Relaxed structures from a DFT study of the gas-phase abstraction RhCl(CO)2 + H → Rh(CO)2 + HCl

They can include metastable forms and fragments. Learned potentials proposed many of the starting structures.

The reactants' complex (2 C, 1 Cl, 1 H, 2 O and 1 Rh atoms, doublet), relaxed in ωB97X-D3(BJ):
7
pbc="F F F"
Rh -0.224 -0.089 -0.001
C 0.186 -0.888 -1.735
O 0.467 -1.336 -2.733
C -0.419 0.599 1.817
O -0.487 1.007 2.868
Cl 0.028 2.056 -0.857
H 0.449 -1.348 0.641
